Relaxed structures from a DFT study of these cases:
- Ta on Sc's site in Al3Sc (Pm-3m)
- Ta on Al's site in Al3Sc (Pm-3m)

They can include metastable forms and reference structures, such as a clean host or a free molecule. Learned potentials proposed many of the starting structures, and made any amorphous part.

A periodic cell (Al162Sc53Ta), relaxed in r2SCAN:
216
Lattice="12.2612 0 12.2612 0 12.2612 12.2612 -12.2612 0 12.2612" pbc="T T T"
Ta 0 0 0
Al -2.022 0 2.022
Al 2.022 0 2.022
Al 0 2.022 2.022
Sc -4.078 0 4.078
Sc 0 0 4.086
Sc 4.078 0 4.078
Sc 0 4.078 4.078
Al -6.131 0 6.131
Al -2.043 0 6.127
Al 2.043 0 6.127
Al 6.131 0 6.131
Al -4.089 2.042 6.128
Al 0 2.043 6.127
Al 4.089 2.042 6.128
Al -2.042 4.089 6.128
Al 2.042 4.089 6.128
Al 0 6.131 6.131
Sc -8.183 0 8.183
Sc -4.088 0 8.174
Sc 0 0 8.172
Sc 4.088 0 8.174
Sc 8.183 0 8.183
Al -6.133 2.042 8.173
Al -2.044 2.044 8.172
Al 2.044 2.044 8.172
Al 6.133 2.042 8.173
Sc -4.087 4.087 8.174
Sc 0 4.088 8.174
Sc 4.087 4.087 8.174
Al -2.042 6.133 8.173
Al 2.042 6.133 8.173
Sc 0 8.183 8.183
Al -10.239 0 10.239
Al -6.134 0 10.219
Al -2.044 0 10.217
Al 2.044 0 10.217
Al 6.134 0 10.219
Al 10.239 0 10.239
Al -4.089 2.044 10.217
Al 0 2.044 10.217
Al 4.089 2.044 10.217
Al -6.133 4.089 10.22
Al -2.044 4.089 10.217
Al 2.044 4.089 10.217
Al 6.133 4.089 10.22
Al -4.089 6.133 10.22
Al 0 6.134 10.219
Al 4.089 6.133 10.22
Al 0 10.239 10.239
Sc -8.175 0 12.261
Sc -4.089 0 12.261
Sc 0 0 12.261
Sc 4.089 0 12.261
Sc 8.175 0 12.261
Al -10.239 2.022 12.261
Al -6.134 2.043 12.261
Al -2.044 2.044 12.261
Al 2.044 2.044 12.261
Al 6.134 2.043 12.261
Al 10.239 2.022 12.261
Sc -8.183 4.078 12.261
Sc -4.088 4.088 12.261
Sc 0 4.089 12.261
Sc 4.088 4.088 12.261
Sc 8.183 4.078 12.261
Al -6.131 6.131 12.261
Al -2.043 6.134 12.261
Al 2.043 6.134 12.261
Al 6.131 6.131 12.261
Sc -4.078 8.183 12.261
Sc 0 8.175 12.261
Sc 4.078 8.183 12.261
Al -2.022 10.239 12.261
Al 2.022 10.239 12.261
Al -6.134 0 14.304
Al -2.044 0 14.306
Al 2.044 0 14.306
Al 6.134 0 14.304
Al -8.186 2.042 14.303
Al -4.089 2.044 14.305
Al 0 2.044 14.306
Al 4.089 2.044 14.305
Al 8.186 2.042 14.303
Al -10.22 4.075 14.303
Al -6.133 4.089 14.303
Al -2.044 4.089 14.305
Al 2.044 4.089 14.305
Al 6.133 4.089 14.303
Al 10.22 4.075 14.303
Al -8.173 6.128 14.303
Al -4.089 6.133 14.303
Al 0 6.134 14.304
Al 4.089 6.133 14.303
Al 8.173 6.128 14.303
Al -6.128 8.173 14.303
Al -2.042 8.186 14.303
Al 2.042 8.186 14.303
Al 6.128 8.173 14.303
Al -4.075 10.22 14.303
Al 0 10.239 14.283
Al 4.075 10.22 14.303
Sc -4.088 0 16.349
Sc 0 0 16.35
Sc 4.088 0 16.349
Al -10.22 2.042 16.336
Al -6.133 2.042 16.35
Al 6.133 2.042 16.35
Al 10.22 2.042 16.336
Sc -8.178 4.084 16.345
Sc -4.087 4.087 16.349
Sc 0 4.088 16.349
Sc 4.087 4.087 16.349
Sc 8.178 4.084 16.345
Al -10.22 6.128 16.35
Al -6.131 6.131 16.346
Al -2.042 6.133 16.35
Al 2.042 6.133 16.35
Al 6.131 6.131 16.346
Al 10.22 6.128 16.35
Sc -8.174 8.174 16.349
Sc -4.084 8.178 16.345
Sc 0 8.183 16.34
Sc 4.084 8.178 16.345
Sc 8.174 8.174 16.349
Al -6.128 10.22 16.35
Al -2.042 10.22 16.336
Al 2.042 10.22 16.336
Al 6.128 10.22 16.35
Al -2.044 2.044 16.35
Al 2.044 2.044 16.35
Al -2.043 0 18.396
Al 2.043 0 18.396
Al -4.089 2.042 18.395
Al 0 2.043 18.396
Al 4.089 2.042 18.395
Al -6.131 4.085 18.392
Al -2.042 4.089 18.395
Al 2.042 4.089 18.395
Al 6.131 4.085 18.392
Al -8.176 6.131 18.392
Al -4.085 6.131 18.392
Al 0 6.131 18.392
Al 4.085 6.131 18.392
Al 8.176 6.131 18.392
Al -10.22 8.173 18.395
Al -6.131 8.176 18.392
Al -2.042 8.173 18.389
Al 2.042 8.173 18.389
Al 6.131 8.176 18.392
Al 10.22 8.173 18.395
Al -8.173 10.22 18.395
Al -4.089 10.22 18.389
Al 0 10.219 18.388
Al 4.089 10.22 18.389
Al 8.173 10.22 18.395
Sc 0 0 20.436
Al -2.042 2.042 20.447
Al 2.042 2.042 20.447
Sc -4.084 4.084 20.439
Sc 0 4.078 20.444
Sc 4.084 4.084 20.439
Al -6.131 6.131 20.438
Al -2.042 6.128 20.434
Al 2.042 6.128 20.434
Al 6.131 6.131 20.438
Sc -8.178 8.178 20.439
Sc -4.087 8.174 20.435
Sc 0 8.174 20.435
Sc 4.087 8.174 20.435
Sc 8.178 8.178 20.439
Al -10.22 10.22 20.447
Al -6.133 10.22 20.434
Al -2.044 10.217 20.434
Al 2.044 10.217 20.434
Al 6.133 10.22 20.434
Al 10.22 10.22 20.447
Al -4.075 2.042 22.481
Al 0 2.022 22.5
Al 4.075 2.042 22.481
Al -2.042 4.075 22.481
Al 2.042 4.075 22.481
Al -4.089 6.128 22.481
Al 0 6.127 22.48
Al 4.089 6.128 22.481
Al -10.22 8.186 22.481
Al -6.133 8.173 22.481
Al -2.044 8.172 22.479
Al 2.044 8.172 22.479
Al 6.133 8.173 22.481
Al 10.22 8.186 22.481
Al -8.186 10.22 22.481
Al -4.089 10.217 22.479
Al 0 10.217 22.478
Al 4.089 10.217 22.479
Al 8.186 10.22 22.481
Sc 0 4.086 24.522
Al -2.043 6.127 24.522
Al 2.043 6.127 24.522
Sc -4.088 8.174 24.522
Sc 0 8.172 24.522
Sc 4.088 8.174 24.522
Al -6.134 10.219 24.522
Al -2.044 10.217 24.522
Al 2.044 10.217 24.522
Al 6.134 10.219 24.522
Al 0 6.127 26.565
Al -2.044 8.172 26.566
Al 2.044 8.172 26.566
Al -4.089 10.217 26.566
Al 0 10.217 26.567
Al 4.089 10.217 26.566
Sc 0 8.174 28.61
Al -2.044 10.217 28.611
Al 2.044 10.217 28.611
Al 0 10.219 30.657

A periodic cell (Al161Sc54Ta), relaxed in r2SCAN:
216
Lattice="12.2612 0 12.2612 0 12.2612 12.2612 -12.2612 0 12.2612" pbc="T T T"
Ta 0 2.044 2.044
Sc 0 4.127 4.127
Al -2.056 0.009 6.127
Al 2.056 0.009 6.127
Al 0 2.044 6.127
Al 0 6.139 6.139
Sc -8.175 0.001 8.178
Sc -4.086 0.001 8.171
Sc 0 0.004 8.169
Sc 4.086 0.001 8.171
Sc 8.175 0.001 8.178
Al -6.131 2.044 8.174
Al -2.046 2.044 8.179
Al 2.046 2.044 8.179
Al 6.131 2.044 8.174
Sc -4.086 4.086 8.171
Sc 0 4.083 8.169
Sc 4.086 4.086 8.171
Al -2.043 6.13 8.176
Al 2.043 6.13 8.176
Sc 0 8.174 8.174
Al -10.205 0.009 10.221
Al -6.123 -0.001 10.215
Al -2.041 -0.001 10.216
Al 2.041 -0.001 10.216
Al 6.123 -0.001 10.215
Al 10.205 0.009 10.221
Al -8.176 2.044 10.226
Al -4.083 2.044 10.217
Al 0 2.044 10.218
Al 4.083 2.044 10.217
Al 8.176 2.044 10.226
Al -6.123 4.088 10.215
Al -2.041 4.088 10.216
Al 2.041 4.088 10.216
Al 6.123 4.088 10.215
Al -4.085 6.131 10.217
Al 0 6.131 10.217
Al 4.085 6.131 10.217
Al -2.043 8.173 10.218
Al 2.043 8.173 10.218
Al 0 10.209 10.209
Sc 0 12.221 12.221
Al -10.247 2.044 12.325
Al -6.12 2.044 12.264
Al -2.04 2.044 12.263
Al 2.04 2.044 12.263
Al 6.12 2.044 12.264
Al 10.247 2.044 12.325
Sc -8.153 4.09 12.258
Sc -4.081 4.088 12.26
Sc 0 4.089 12.259
Sc 4.081 4.088 12.26
Sc 8.153 4.09 12.258
Al -6.123 6.133 12.261
Al -2.041 6.132 12.26
Al 2.041 6.132 12.26
Al 6.123 6.133 12.261
Sc -4.086 8.178 12.262
Sc 0 8.18 12.266
Sc 4.086 8.178 12.262
Al -6.12 0.003 14.305
Al -2.04 0.002 14.305
Al 2.04 0.002 14.305
Al 6.12 0.003 14.305
Al -10.247 0.064 14.305
Al 10.247 0.064 14.305
Al -8.169 2.044 14.305
Al -4.077 2.044 14.305
Al 0 2.044 14.305
Al 4.077 2.044 14.305
Al 8.169 2.044 14.305
Al -10.247 4.023 14.305
Al 10.247 4.023 14.305
Al -6.12 4.085 14.305
Al -2.04 4.085 14.305
Al 2.04 4.085 14.305
Al 6.12 4.085 14.305
Al -8.176 6.123 14.305
Al -4.083 6.131 14.305
Al 0 6.13 14.305
Al 4.083 6.131 14.305
Al 8.176 6.123 14.305
Al -6.131 8.174 14.305
Al -2.046 8.17 14.305
Al 2.046 8.17 14.305
Al 6.131 8.174 14.305
Al 0 10.221 14.305
Al -10.247 2.044 16.285
Al -6.12 2.044 16.346
Al -2.04 2.044 16.347
Al 2.04 2.044 16.347
Al 6.12 2.044 16.346
Al 10.247 2.044 16.285
Sc -4.081 4.088 16.35
Sc 4.081 4.088 16.35
Al -10.205 6.127 16.339
Al -6.123 6.133 16.349
Al -2.041 6.132 16.349
Al 2.041 6.132 16.349
Al 6.123 6.133 16.349
Al 10.205 6.127 16.339
Sc -8.175 8.171 16.348
Sc -4.086 8.178 16.348
Sc 0 8.18 16.344
Sc 4.086 8.178 16.348
Sc 8.175 8.171 16.348
Al -2.056 10.221 16.339
Al 2.056 10.221 16.339
Sc -8.153 4.09 16.352
Sc 0 4.089 16.35
Sc 8.153 4.09 16.352
Sc 0 12.221 16.389
Al -6.123 -0.001 18.394
Al -2.041 -0.001 18.393
Al 2.041 -0.001 18.393
Al 6.123 -0.001 18.394
Al -8.176 2.044 18.384
Al -4.083 2.044 18.392
Al 0 2.044 18.391
Al 4.083 2.044 18.392
Al 8.176 2.044 18.384
Al -10.205 4.078 18.388
Al -6.123 4.088 18.394
Al -2.041 4.088 18.393
Al 2.041 4.088 18.393
Al 6.123 4.088 18.394
Al 10.205 4.078 18.388
Al -8.169 6.132 18.393
Al -4.085 6.131 18.393
Al 0 6.131 18.393
Al 4.085 6.131 18.393
Al 8.169 6.132 18.393
Al -10.218 8.176 18.392
Al -6.131 8.174 18.392
Al -2.043 8.173 18.392
Al 2.043 8.173 18.392
Al 6.131 8.174 18.392
Al 10.218 8.176 18.392
Al -8.176 10.217 18.393
Al -4.092 10.217 18.393
Al 0 10.209 18.4
Al 4.092 10.217 18.393
Al 8.176 10.217 18.393
Sc 0 0.004 20.441
Al -2.046 2.044 20.431
Al 2.046 2.044 20.431
Sc -4.086 4.086 20.439
Sc 0 4.083 20.441
Sc 4.086 4.086 20.439
Al -6.131 6.131 20.435
Al -2.043 6.13 20.434
Al 2.043 6.13 20.434
Al 6.131 6.131 20.435
Sc -8.174 8.174 20.435
Sc -4.087 8.174 20.435
Sc 0 8.174 20.435
Sc 4.087 8.174 20.435
Sc 8.174 8.174 20.435
Al -10.218 10.218 20.434
Al -6.131 10.217 20.435
Al -2.043 10.218 20.437
Al 2.043 10.218 20.437
Al 6.131 10.217 20.435
Al 10.218 10.218 20.434
Al 0 2.044 22.483
Al -2.056 4.078 22.482
Al 2.056 4.078 22.482
Al -4.092 6.132 22.478
Al 0 6.139 22.47
Al 4.092 6.132 22.478
Al -6.131 8.174 22.479
Al -2.043 8.176 22.479
Al 2.043 8.176 22.479
Al 6.131 8.174 22.479
Al -8.169 10.217 22.478
Al -4.085 10.217 22.478
Al 0 10.217 22.478
Al 4.085 10.217 22.478
Al 8.169 10.217 22.478
Sc 0 4.127 24.482
Al -2.056 6.127 24.531
Al 2.056 6.127 24.531
Sc -4.086 8.171 24.523
Sc 0 8.169 24.527
Sc 4.086 8.171 24.523
Al -10.205 10.221 24.531
Al -6.123 10.215 24.522
Al -2.041 10.216 24.522
Al 2.041 10.216 24.522
Al 6.123 10.215 24.522
Al 10.205 10.221 24.531
Sc -8.153 12.258 24.519
Sc -4.081 12.26 24.521
Sc 0 12.259 24.521
Sc 4.081 12.26 24.521
Sc 8.153 12.258 24.519
Al 0 6.127 26.566
Al -2.046 8.179 26.566
Al 2.046 8.179 26.566
Al -8.176 10.226 26.566
Al -4.083 10.217 26.566
Al 0 10.218 26.566
Al 4.083 10.217 26.566
Al 8.176 10.226 26.566
Sc 0 8.169 28.605
Al -6.123 10.215 28.61
Al -2.041 10.216 28.61
Al 2.041 10.216 28.61
Al 6.123 10.215 28.61
Sc -8.153 12.258 28.613
Sc -4.081 12.26 28.611
Sc 0 12.259 28.611
Sc 4.081 12.26 28.611
Sc 8.153 12.258 28.613
Al 0 10.217 30.654
